Relaxed point defects in La4BiTe3 (I4/mmm)

Each is one defect in a periodic cell, named by the atoms that it adds and removes. Nearby atoms may have rearranged, and its site needn't be the most stable one. Unless it was free, the lattice is the bulk crystal's, which may come from another functional.

One interstitial O atom (Bi6La24OTe18), relaxed in r2SCAN+rVV10 with the lattice free:
49
Lattice="6.5086 6.5086 0.0044 6.5047 -6.5047 0 -16.2683 16.2552 -19.5688" pbc="T T T"
La -9.889 13.106 -19.552
La -12.908 16.124 -19.552
Bi -9.644 16.369 -19.559
Te -6.637 19.376 -19.546
La -6.301 16.023 -19.304
La -9.99 19.712 -19.304
O -4.907 14.601 -17.893
La -6.296 13.212 -16.503
La -3.496 16.013 -16.528
Te -6.65 9.865 -16.322
Te -9.643 12.859 -16.322
La -12.884 13.129 -16.318
La -9.904 16.109 -16.332
Te -3.063 12.796 -16.084
Te -6.712 16.446 -16.084
La -3.24 6.495 -13.067
La -6.508 9.764 -13.067
Bi -6.495 13.014 -13.11
Te -3.257 16.252 -13.116
Bi -6.496 6.508 -13.035
Te -3.258 9.746 -13.041
La 0.001 9.755 -12.923
La -3.248 13.005 -12.923
La -6.501 6.503 -9.775
Te -3.244 6.49 -9.808
La 0.01 6.509 -9.789
La -3.257 9.747 -9.789
La 3.245 9.745 -9.785
Te -6.514 9.76 -9.808
Te 3.258 6.497 -9.711
Te -0.002 9.758 -9.711
Bi 3.249 3.244 -6.556
Te 6.508 6.503 -6.552
La -0.006 3.248 -6.549
La -3.251 6.493 -6.549
Te 0.005 6.504 -6.514
La 3.258 6.498 -6.473
Bi 3.251 9.75 -6.505
La -0.002 9.757 -6.473
La 3.242 3.237 -3.351
La 0.004 -0.002 -3.345
Te 3.264 -0.018 -3.28
Te -0.012 3.258 -3.28
La 6.515 0.005 -3.24
La 9.75 3.24 -3.244
Te 6.492 3.257 -3.154
Te 3.263 6.487 -3.154
Bi 0.181 0.175 -0.199
Te 3.063 3.057 -0.187
